Relaxed structures: Cu(111) on ZrC(110) (rock salt structure)

The metal film is strained to fit the substrate, and the learned potential PET-MAD placed it. DFT then relaxed the substrate's upper half and the film's two nearest planes, with the rest of the film rigid.

The substrate's slab alone (30 C and 30 Zr atoms), relaxed in r2SCAN+rVV10:
60
Lattice="6.651 0 0 0 14.109 0 0 0 25.9472" pbc="T T F"
C 1.662 0 5.5
C 4.987 0 5.5
Zr 1.665 2.353 5.546
Zr 4.991 2.353 5.546
C 1.662 4.703 5.5
C 4.987 4.703 5.5
Zr 1.665 7.056 5.546
Zr 4.991 7.056 5.546
C 1.662 9.406 5.5
C 4.987 9.406 5.5
Zr 1.665 11.759 5.546
Zr 4.991 11.759 5.546
C 0.001 2.353 7.003
C 3.327 2.353 7.003
C 0.001 7.056 7.003
C 3.327 7.056 7.003
C 0.001 11.759 7.003
C 3.327 11.759 7.003
Zr 0.001 0.001 7.051
Zr 3.327 0.001 7.051
Zr 0.001 4.704 7.051
Zr 3.327 4.704 7.051
Zr 0.001 9.407 7.051
Zr 3.327 9.407 7.051
C 1.663 0 8.739
C 4.988 0 8.739
Zr 1.663 2.352 8.739
Zr 4.988 2.352 8.739
C 1.663 4.703 8.739
C 4.988 4.703 8.739
Zr 1.663 7.054 8.739
Zr 4.988 7.054 8.739
C 1.663 9.406 8.739
C 4.988 9.406 8.739
Zr 1.663 11.758 8.739
Zr 4.988 11.758 8.739
Zr 3.325 0 10.432
Zr 6.65 0 10.433
Zr 0.002 4.703 10.428
Zr 3.325 4.703 10.43
Zr -0.001 9.405 10.432
Zr 3.325 9.405 10.432
C 0 2.353 10.465
C 3.327 2.352 10.465
C 0 7.054 10.464
C 3.325 7.054 10.464
C 0 11.757 10.464
C 3.325 11.758 10.464
Zr 1.664 2.352 11.931
Zr 4.989 2.356 11.932
Zr 4.988 7.05 11.931
Zr 1.663 7.053 11.931
Zr 1.662 11.757 11.931
Zr 4.988 11.757 11.932
C 4.993 0.156 11.976
C 1.664 4.544 11.977
C 4.986 4.869 11.979
C 1.667 9.249 11.975
C 4.991 9.563 11.975
C 1.665 13.951 11.974

The substrate's slab alone (30 C and 30 Zr atoms), relaxed in r2SCAN+rVV10:
60
Lattice="6.651 0 0 0 14.109 0 0 0 25.9472" pbc="T T F"
C 1.662 0 5.5
C 4.987 0 5.5
Zr 1.665 2.353 5.546
Zr 4.991 2.353 5.546
C 1.662 4.703 5.5
C 4.987 4.703 5.5
Zr 1.665 7.056 5.546
Zr 4.991 7.056 5.546
C 1.662 9.406 5.5
C 4.987 9.406 5.5
Zr 1.665 11.759 5.546
Zr 4.991 11.759 5.546
C 0.001 2.353 7.003
C 3.327 2.353 7.003
C 0.001 7.056 7.003
C 3.327 7.056 7.003
C 0.001 11.759 7.003
C 3.327 11.759 7.003
Zr 0.001 0.001 7.051
Zr 3.327 0.001 7.051
Zr 0.001 4.704 7.051
Zr 3.327 4.704 7.051
Zr 0.001 9.407 7.051
Zr 3.327 9.407 7.051
C 1.663 0 8.739
C 4.988 0 8.739
Zr 1.663 2.352 8.739
Zr 4.988 2.352 8.739
C 1.663 4.703 8.739
C 4.988 4.703 8.739
Zr 1.663 7.054 8.739
Zr 4.988 7.054 8.739
C 1.663 9.406 8.739
C 4.988 9.406 8.739
Zr 1.663 11.758 8.739
Zr 4.988 11.758 8.739
Zr 0.001 0.001 10.425
Zr 3.326 0.001 10.425
Zr 0.001 4.704 10.425
Zr 3.326 4.704 10.425
Zr 0.001 9.407 10.425
Zr 3.326 9.407 10.425
C 0.002 2.353 10.473
C 3.327 2.353 10.473
C 0.002 7.056 10.473
C 3.327 7.056 10.473
C 0.002 11.759 10.473
C 3.327 11.759 10.473
Zr 1.666 2.352 11.93
Zr 4.991 2.352 11.93
Zr 1.666 7.055 11.93
Zr 4.991 7.055 11.93
Zr 1.666 11.758 11.93
Zr 4.991 11.758 11.93
C 1.662 0.001 11.975
C 4.987 0.001 11.975
C 1.662 4.704 11.975
C 4.987 4.704 11.975
C 1.662 9.407 11.975
C 4.987 9.407 11.975

The strained film alone (68 Cu atoms), relaxed in r2SCAN+rVV10:
68
Lattice="6.651 0 0 0 14.109 0 0 0 25.9472" pbc="T T F"
Cu 2.489 0.657 14.285
Cu 4.836 1.486 14.285
Cu 0.532 2.316 14.285
Cu 2.88 3.146 14.285
Cu 5.227 3.976 14.285
Cu 0.924 4.806 14.285
Cu 3.271 5.636 14.285
Cu 5.619 6.466 14.285
Cu 1.315 7.296 14.285
Cu 3.662 8.126 14.285
Cu 6.01 8.956 14.285
Cu 1.706 9.786 14.285
Cu 4.054 10.616 14.285
Cu 6.401 11.446 14.285
Cu 2.097 12.276 14.285
Cu 4.445 13.106 14.285
Cu 0.141 13.935 14.285
Cu 3.913 0.35 16.318
Cu 6.26 1.18 16.318
Cu 1.957 2.01 16.318
Cu 4.304 2.84 16.318
Cu 0.001 3.67 16.318
Cu 2.348 4.5 16.318
Cu 4.695 5.33 16.318
Cu 0.392 6.16 16.318
Cu 2.739 6.99 16.318
Cu 5.087 7.82 16.318
Cu 0.783 8.65 16.318
Cu 3.13 9.479 16.318
Cu 5.478 10.309 16.318
Cu 1.174 11.139 16.318
Cu 3.522 11.969 16.318
Cu 5.869 12.799 16.318
Cu 1.565 13.629 16.318
Cu 5.342 0.048 18.364
Cu 1.038 0.878 18.364
Cu 3.386 1.708 18.364
Cu 5.733 2.538 18.364
Cu 1.43 3.368 18.364
Cu 3.777 4.198 18.364
Cu 6.125 5.028 18.364
Cu 1.821 5.858 18.364
Cu 4.168 6.688 18.364
Cu 6.516 7.517 18.364
Cu 2.212 8.347 18.364
Cu 4.56 9.177 18.364
Cu 0.256 10.007 18.364
Cu 2.603 10.837 18.364
Cu 4.951 11.667 18.364
Cu 0.647 12.497 18.364
Cu 2.995 13.327 18.364
Cu 2.473 0.601 20.42
Cu 4.82 1.431 20.42
Cu 0.517 2.261 20.42
Cu 2.864 3.091 20.42
Cu 5.212 3.921 20.42
Cu 0.908 4.751 20.42
Cu 3.255 5.581 20.42
Cu 5.603 6.411 20.42
Cu 1.299 7.241 20.42
Cu 3.647 8.071 20.42
Cu 5.994 8.901 20.42
Cu 1.69 9.731 20.42
Cu 4.038 10.561 20.42
Cu 6.385 11.39 20.42
Cu 2.082 12.22 20.42
Cu 4.429 13.05 20.42
Cu 0.126 13.88 20.42
